Relaxed structures from a DFT study of interstitial O at the P core of the Lomer edge dislocation in GaP (F-43m)

They can include metastable forms and reference structures, such as a clean host or a free molecule. Learned potentials proposed many of the starting structures, and made any amorphous part.

The defect in the dipole's cell (Ga280OP280, charge +2), relaxed in r2SCAN:
561
Lattice="19.1433 -19.3605 -1.9294 19.1434 19.3605 1.9258 0 0 15.4207" pbc="T T T"
Ga 19.17 -17.299 -0.005
P 17.366 -15.865 -0.005
P 21.185 -15.917 -0.006
Ga 19.661 -11.771 -0.006
Ga 23.5 -11.808 -0.005
Ga 15.913 -11.673 -0.004
Ga 12.15 -11.508 -0.003
P 25.497 -10.459 -0.004
P 21.598 -10.391 -0.006
P 10.212 -10.251 -0.001
P 14.081 -10.259 -0.005
P 17.821 -10.334 -0.005
Ga 8.285 -6.418 0.002
Ga 12.128 -6.417 -0.004
Ga 15.884 -6.304 -0.008
Ga 19.606 -6.224 -0.005
Ga 23.459 -6.209 -0.003
Ga 27.383 -6.124 -0.001
Ga 31.323 -6.127 -0.002
P 10.208 -5.171 -0.001
P 6.458 -5.02 0.004
P 13.958 -5.018 -0.006
P 17.669 -4.839 -0.004
P 21.476 -4.826 -0.003
P 25.358 -4.767 0
P 33.347 -4.774 -0.003
P 29.35 -4.649 0.004
Ga 8.984 -1.201 0
Ga 11.418 -1.204 -0.003
Ga 5.312 -0.789 0
Ga 15.099 -0.791 -0.002
Ga 1.462 -0.713 -0.001
Ga 18.952 -0.712 -0.001
Ga 22.835 -0.665 -0.001
Ga 35.868 -0.67 -0.005
Ga 26.784 -0.576 0.003
Ga 31.919 -0.577 -0.004
P 18.791 -18.643 1.923
Ga 21.399 -14.551 1.922
Ga 17.585 -14.507 1.923
P 23.41 -13.206 1.921
P 19.543 -13.138 1.922
P 15.834 -12.996 1.924
Ga 10.211 -8.964 1.926
Ga 14.079 -8.968 1.922
Ga 17.833 -8.995 1.921
Ga 21.608 -9.003 1.922
Ga 25.493 -9.027 1.924
P 8.275 -7.705 1.929
P 12.148 -7.704 1.924
P 15.951 -7.619 1.921
P 19.699 -7.591 1.923
P 23.537 -7.616 1.922
P 27.425 -7.565 1.925
Ga 10.198 -3.899 1.926
Ga 6.558 -3.712 1.933
Ga 13.849 -3.709 1.92
Ga 17.478 -3.485 1.924
Ga 21.293 -3.453 1.925
Ga 25.229 -3.368 1.929
Ga 33.487 -3.382 1.927
Ga 29.367 -3.221 1.943
P 8.453 -2.44 1.926
P 11.952 -2.443 1.926
P 4.907 -2.125 1.927
P 15.507 -2.126 1.927
P 19.289 -2.06 1.927
P 23.143 -2.026 1.928
P 35.56 -2.033 1.923
P 27.137 -1.908 1.946
P 31.561 -1.932 1.924
Ga 7.863 1.828 1.925
Ga 12.541 1.823 1.928
Ga 3.886 2.015 1.925
Ga 16.519 2.013 1.927
Ga 20.377 2.067 1.922
Ga 34.529 2.12 1.922
Ga 24.133 2.168 1.892
Ga 27.699 2.579 1.931
Ga 30.996 2.563 1.934
P 10.205 2.978 1.926
P 5.994 3.325 1.923
P 14.413 3.319 1.93
P 18.364 3.443 1.928
P 22.163 3.524 1.916
P 25.756 3.782 1.922
P 32.939 3.766 1.926
P 29.353 4.121 1.925
Ga 8.271 7.414 1.925
Ga 12.144 7.412 1.926
Ga 16.06 7.547 1.926
Ga 19.894 7.594 1.927
Ga 23.647 7.693 1.926
Ga 27.415 7.855 1.926
P 10.208 8.878 1.925
P 14.067 8.893 1.922
P 17.959 8.968 1.927
P 21.738 9.028 1.929
P 25.483 9.102 1.928
Ga 16.105 13.148 1.927
Ga 19.956 13.136 1.928
Ga 23.675 13.054 1.931
P 18.085 14.532 1.927
P 21.893 14.521 1.927
P 21.184 -15.918 3.85
Ga 19.662 -11.771 3.849
Ga 23.5 -11.809 3.85
P 21.599 -10.391 3.85
P 17.822 -10.334 3.849
Ga 15.885 -6.304 3.847
Ga 23.465 -6.215 3.85
Ga 31.359 -6.166 3.834
P 13.958 -5.018 3.849
P 29.409 -4.709 3.833
Ga 22.795 -0.658 3.845
Ga 35.879 -0.669 3.848
Ga 31.938 -0.584 3.847
Ga 26.611 -0.461 3.785
P 34.052 0.787 3.849
P 24.558 0.865 3.822
Ga 14.082 10.32 3.848
P 12.158 11.774 3.841
Ga 19.17 -17.299 3.851
P 17.364 -15.866 3.851
Ga 15.913 -11.672 3.85
Ga 12.15 -11.507 3.852
P 25.497 -10.461 3.85
P 10.211 -10.251 3.854
P 14.081 -10.259 3.85
Ga 8.287 -6.419 3.857
Ga 12.13 -6.417 3.851
Ga 19.609 -6.223 3.851
Ga 27.401 -6.137 3.859
P 10.21 -5.171 3.854
P 6.461 -5.02 3.859
P 17.67 -4.839 3.852
P 21.48 -4.824 3.854
P 25.368 -4.778 3.852
P 33.372 -4.785 3.851
Ga 8.984 -1.202 3.855
Ga 11.417 -1.205 3.852
Ga 5.316 -0.788 3.855
Ga 15.093 -0.791 3.853
Ga 1.469 -0.712 3.853
Ga 18.936 -0.711 3.853
P 7.423 0.506 3.852
P 12.987 0.5 3.857
P 3.517 0.67 3.852
P 16.89 0.67 3.856
P 20.749 0.726 3.854
P 28.21 1.293 3.856
P 30.457 1.27 3.855
Ga 10.206 4.451 3.854
Ga 6.157 4.712 3.852
Ga 14.251 4.708 3.856
Ga 18.152 4.81 3.855
Ga 21.96 4.872 3.851
Ga 25.657 5.098 3.851
Ga 33.04 5.087 3.852
Ga 29.352 5.365 3.853
P 8.249 5.965 3.853
P 12.163 5.964 3.854
P 16.143 6.151 3.856
P 20.004 6.231 3.856
P 23.72 6.373 3.855
P 27.42 6.575 3.853
P 31.285 6.573 3.851
Ga 10.213 10.321 3.853
Ga 17.957 10.356 3.854
Ga 21.73 10.365 3.857
Ga 25.485 10.392 3.856
P 16.032 11.739 3.851
P 23.613 11.739 3.857
P 19.866 11.767 3.855
Ga 18.271 15.906 3.854
Ga 22.082 15.876 3.855
P 20.27 17.299 3.852
P 18.791 -18.643 5.78
Ga 21.399 -14.551 5.778
Ga 17.585 -14.507 5.778
P 23.41 -13.206 5.777
P 19.543 -13.138 5.777
P 15.834 -12.996 5.777
Ga 10.211 -8.964 5.781
Ga 14.079 -8.968 5.777
Ga 17.833 -8.995 5.776
Ga 21.609 -9.002 5.778
Ga 25.492 -9.031 5.779
P 8.275 -7.705 5.784
P 12.148 -7.704 5.779
P 15.951 -7.619 5.776
P 19.699 -7.591 5.778
P 23.539 -7.617 5.779
P 27.429 -7.577 5.78
Ga 10.199 -3.899 5.782
Ga 6.562 -3.713 5.788
Ga 13.848 -3.71 5.775
Ga 17.472 -3.485 5.779
Ga 21.28 -3.447 5.78
Ga 25.169 -3.391 5.78
Ga 29.683 -3.37 5.78
Ga 33.575 -3.391 5.78
P 8.456 -2.44 5.782
P 11.952 -2.443 5.782
P 4.915 -2.124 5.782
P 15.503 -2.125 5.781
P 19.279 -2.058 5.782
P 23.121 -2.008 5.781
O 28.376 -2.041 5.784
P 31.692 -1.953 5.779
P 35.607 -2.033 5.779
P 26.825 -1.687 5.781
Ga 7.863 1.829 5.781
Ga 12.539 1.824 5.783
Ga 3.886 2.015 5.78
Ga 16.516 2.014 5.783
Ga 20.372 2.069 5.783
Ga 34.527 2.119 5.778
Ga 24.135 2.166 5.782
Ga 27.693 2.577 5.78
Ga 30.987 2.558 5.78
P 10.205 2.979 5.782
P 5.994 3.325 5.779
P 14.412 3.32 5.785
P 18.361 3.445 5.785
P 22.162 3.521 5.784
P 25.753 3.782 5.781
P 32.932 3.762 5.778
P 29.348 4.12 5.78
Ga 8.273 7.413 5.781
Ga 12.146 7.411 5.782
Ga 16.06 7.547 5.784
Ga 19.894 7.594 5.785
Ga 23.646 7.693 5.784
Ga 27.414 7.855 5.781
P 10.211 8.876 5.781
P 14.068 8.894 5.781
P 17.96 8.968 5.784
P 21.738 9.028 5.785
P 25.483 9.103 5.783
Ga 16.122 13.139 5.778
Ga 19.964 13.133 5.782
Ga 23.679 13.052 5.786
P 18.097 14.53 5.782
P 21.899 14.52 5.782
Ga 19.17 -17.299 7.707
P 17.366 -15.865 7.706
P 21.185 -15.917 7.706
Ga 19.662 -11.771 7.704
Ga 23.5 -11.809 7.706
Ga 15.913 -11.673 7.704
Ga 12.151 -11.507 7.707
P 25.497 -10.461 7.707
P 21.599 -10.391 7.705
P 10.212 -10.251 7.709
P 14.081 -10.259 7.705
P 17.822 -10.334 7.704
Ga 8.287 -6.418 7.712
Ga 12.13 -6.417 7.706
Ga 15.885 -6.304 7.703
Ga 19.609 -6.223 7.705
Ga 23.465 -6.215 7.708
Ga 31.358 -6.165 7.727
Ga 27.401 -6.137 7.7
P 10.21 -5.171 7.709
P 6.461 -5.02 7.714
P 13.958 -5.018 7.704
P 17.67 -4.839 7.707
P 21.48 -4.825 7.706
P 25.368 -4.778 7.708
P 33.372 -4.785 7.709
P 29.409 -4.709 7.726
Ga 8.983 -1.203 7.711
Ga 11.417 -1.205 7.708
Ga 5.316 -0.788 7.711
Ga 15.093 -0.79 7.709
Ga 1.469 -0.712 7.711
Ga 18.936 -0.711 7.71
Ga 22.795 -0.657 7.718
Ga 35.879 -0.669 7.709
Ga 31.937 -0.584 7.711
P 7.423 0.506 7.708
P 12.987 0.5 7.713
P 3.517 0.67 7.708
P 16.89 0.67 7.712
P 20.749 0.727 7.712
P 34.052 0.787 7.707
P 24.558 0.865 7.743
P 28.21 1.294 7.704
P 30.456 1.27 7.705
Ga 10.206 4.451 7.71
Ga 6.157 4.712 7.707
Ga 14.252 4.708 7.713
Ga 18.152 4.81 7.713
Ga 21.96 4.872 7.716
Ga 25.657 5.098 7.712
Ga 33.04 5.087 7.703
Ga 29.352 5.366 7.706
P 8.25 5.965 7.709
P 12.164 5.965 7.711
P 16.144 6.151 7.713
P 20.004 6.231 7.714
P 23.72 6.373 7.712
P 27.42 6.576 7.709
P 31.285 6.574 7.705
Ga 10.22 10.318 7.709
Ga 14.082 10.323 7.711
Ga 17.958 10.356 7.712
Ga 21.73 10.365 7.713
Ga 25.485 10.392 7.712
P 16.033 11.74 7.71
P 23.613 11.74 7.713
P 12.158 11.78 7.71
P 19.867 11.767 7.711
Ga 18.303 15.903 7.709
Ga 22.094 15.875 7.71
P 20.288 17.3 7.708
Ga 26.611 -0.461 7.777
P 18.785 -18.644 9.634
Ga 21.399 -14.551 9.633
Ga 17.586 -14.507 9.633
P 23.411 -13.206 9.633
P 19.544 -13.137 9.632
P 15.836 -12.995 9.632
Ga 10.212 -8.963 9.636
Ga 14.079 -8.969 9.632
Ga 17.833 -8.995 9.631
Ga 21.608 -9.002 9.633
Ga 25.493 -9.027 9.634
P 8.276 -7.704 9.639
P 12.149 -7.703 9.634
P 15.951 -7.619 9.631
P 19.699 -7.591 9.633
P 23.537 -7.616 9.636
P 27.425 -7.565 9.635
Ga 10.198 -3.899 9.637
Ga 6.558 -3.712 9.643
Ga 13.849 -3.709 9.631
Ga 17.478 -3.485 9.634
Ga 21.293 -3.453 9.635
Ga 25.229 -3.368 9.631
Ga 33.487 -3.381 9.633
Ga 29.367 -3.221 9.617
P 8.453 -2.44 9.638
P 11.952 -2.444 9.638
P 4.907 -2.125 9.638
P 15.507 -2.126 9.636
P 19.289 -2.06 9.636
P 23.143 -2.026 9.634
P 35.56 -2.033 9.634
P 27.137 -1.908 9.615
P 31.56 -1.932 9.634
Ga 7.863 1.829 9.636
Ga 12.541 1.824 9.639
Ga 3.887 2.015 9.636
Ga 16.519 2.014 9.64
Ga 20.377 2.067 9.644
Ga 34.529 2.12 9.633
Ga 27.699 2.58 9.629
Ga 30.996 2.563 9.625
P 10.205 2.979 9.638
P 5.995 3.325 9.634
P 14.413 3.32 9.641
P 18.364 3.444 9.642
P 25.756 3.782 9.641
P 32.938 3.766 9.631
P 29.353 4.122 9.634
Ga 8.273 7.413 9.637
Ga 12.146 7.411 9.639
Ga 16.06 7.548 9.641
Ga 19.894 7.594 9.643
Ga 23.647 7.694 9.641
Ga 27.415 7.855 9.636
P 10.211 8.876 9.639
P 14.068 8.894 9.641
P 17.96 8.969 9.642
P 21.738 9.028 9.641
P 25.484 9.103 9.639
Ga 16.121 13.14 9.642
Ga 19.964 13.133 9.64
Ga 23.679 13.053 9.642
P 18.097 14.531 9.637
P 21.899 14.521 9.638
Ga 24.132 2.168 9.672
P 22.163 3.525 9.651
Ga 19.168 -17.3 11.562
P 17.365 -15.866 11.561
P 21.184 -15.918 11.56
Ga 19.662 -11.771 11.56
Ga 23.5 -11.807 11.56
Ga 15.913 -11.673 11.56
Ga 12.152 -11.507 11.563
P 25.497 -10.459 11.562
P 21.598 -10.391 11.561
P 14.082 -10.259 11.561
P 17.822 -10.334 11.559
P 10.214 -10.249 11.564
Ga 8.285 -6.418 11.567
Ga 12.129 -6.417 11.561
Ga 15.884 -6.304 11.558
Ga 19.606 -6.224 11.561
Ga 23.459 -6.209 11.561
Ga 27.383 -6.124 11.56
Ga 31.323 -6.127 11.562
P 10.209 -5.171 11.565
P 6.458 -5.02 11.57
P 13.957 -5.018 11.56
P 17.669 -4.839 11.562
P 21.476 -4.826 11.562
P 25.358 -4.768 11.56
P 33.347 -4.774 11.563
P 29.35 -4.649 11.555
Ga 8.984 -1.202 11.567
Ga 11.418 -1.204 11.564
Ga 5.312 -0.789 11.566
Ga 15.099 -0.791 11.564
Ga 1.462 -0.713 11.565
Ga 18.952 -0.712 11.564
Ga 22.835 -0.665 11.564
Ga 35.868 -0.67 11.561
Ga 26.784 -0.575 11.559
Ga 31.919 -0.577 11.562
P 7.421 0.505 11.563
P 12.991 0.499 11.568
P 3.513 0.669 11.563
P 16.899 0.668 11.567
P 20.772 0.719 11.566
P 24.651 0.799 11.565
P 34.044 0.787 11.56
P 28.227 1.298 11.56
P 30.468 1.294 11.561
Ga 10.206 4.451 11.566
Ga 6.157 4.712 11.563
Ga 14.253 4.708 11.569
Ga 18.154 4.81 11.57
Ga 21.961 4.872 11.578
Ga 25.662 5.101 11.567
Ga 33.042 5.088 11.558
Ga 29.355 5.366 11.562
P 8.25 5.965 11.565
P 12.164 5.964 11.567
P 16.145 6.15 11.57
P 20.005 6.232 11.573
P 23.722 6.373 11.569
P 27.424 6.578 11.565
P 31.286 6.574 11.561
Ga 10.213 10.321 11.566
Ga 14.082 10.32 11.573
Ga 17.956 10.358 11.569
Ga 21.73 10.366 11.569
Ga 25.486 10.393 11.567
P 16.031 11.74 11.569
P 23.613 11.74 11.569
P 12.158 11.774 11.579
P 19.866 11.767 11.568
Ga 18.271 15.906 11.564
Ga 22.082 15.876 11.565
P 20.27 17.299 11.563
P 18.785 -18.645 13.489
Ga 21.4 -14.551 13.488
Ga 17.586 -14.507 13.488
P 23.411 -13.205 13.487
P 19.544 -13.138 13.487
P 15.836 -12.995 13.489
Ga 10.211 -8.963 13.492
Ga 14.078 -8.969 13.488
Ga 17.832 -8.996 13.487
Ga 21.608 -9.001 13.488
Ga 25.491 -9.025 13.489
Ga 29.351 -9.033 13.49
P 8.274 -7.704 13.495
P 12.148 -7.703 13.49
P 15.951 -7.619 13.487
P 19.697 -7.592 13.489
P 23.536 -7.613 13.489
P 27.42 -7.561 13.49
Ga 10.198 -3.898 13.492
Ga 6.558 -3.712 13.498
Ga 13.85 -3.709 13.486
Ga 17.479 -3.484 13.489
Ga 21.296 -3.452 13.49
Ga 25.229 -3.372 13.49
Ga 33.477 -3.375 13.49
Ga 29.351 -3.224 13.49
P 8.452 -2.44 13.492
P 11.952 -2.443 13.493
P 4.906 -2.126 13.493
P 15.508 -2.126 13.492
P 19.292 -2.061 13.492
P 23.149 -2.027 13.491
P 35.555 -2.032 13.489
P 27.151 -1.923 13.491
P 31.55 -1.929 13.49
Ga 7.862 1.828 13.491
Ga 12.543 1.823 13.494
Ga 3.885 2.015 13.491
Ga 16.525 2.012 13.494
Ga 20.388 2.063 13.493
Ga 24.172 2.126 13.493
Ga 34.527 2.118 13.488
Ga 27.7 2.575 13.49
Ga 31 2.572 13.49
P 10.205 2.977 13.492
P 5.994 3.324 13.489
P 14.416 3.318 13.496
P 18.372 3.441 13.495
P 22.189 3.502 13.494
P 25.758 3.778 13.492
P 32.943 3.771 13.488
P 29.351 4.121 13.49
Ga 8.271 7.414 13.492
Ga 12.143 7.413 13.494
Ga 16.059 7.547 13.498
Ga 19.891 7.599 13.496
Ga 23.648 7.696 13.495
Ga 27.417 7.857 13.492
P 10.208 8.878 13.494
P 14.067 8.893 13.499
P 17.957 8.971 13.497
P 21.738 9.029 13.496
P 25.485 9.104 13.494
Ga 16.105 13.148 13.493
Ga 19.956 13.136 13.494
Ga 23.675 13.054 13.497
P 18.085 14.533 13.492
P 21.893 14.521 13.493
P 7.421 0.506 15.418
P 12.991 0.499 15.423
P 3.513 0.669 15.418
P 16.9 0.668 15.422
P 20.772 0.719 15.42
P 24.651 0.799 15.42
P 34.044 0.787 15.416
P 28.227 1.298 15.421
P 30.469 1.293 15.419
Ga 10.205 4.45 15.419
Ga 6.156 4.712 15.417
Ga 14.252 4.707 15.422
Ga 18.155 4.808 15.421
Ga 21.961 4.872 15.411
Ga 25.663 5.1 15.417
Ga 33.042 5.088 15.418
Ga 29.355 5.365 15.418
P 8.249 5.965 15.419
P 12.163 5.963 15.42
P 16.146 6.147 15.422
P 20.005 6.231 15.419
P 23.723 6.372 15.419
P 27.424 6.577 15.418
P 31.287 6.574 15.416
Ga 14.07 10.333 15.421
Ga 17.951 10.36 15.423
Ga 21.727 10.367 15.423
Ga 25.484 10.393 15.422
P 16.024 11.745 15.421
P 23.611 11.74 15.423
P 12.139 11.797 15.42
P 19.862 11.769 15.422
Ga 18.266 15.907 15.419
Ga 22.079 15.876 15.421
P 20.267 17.298 15.418
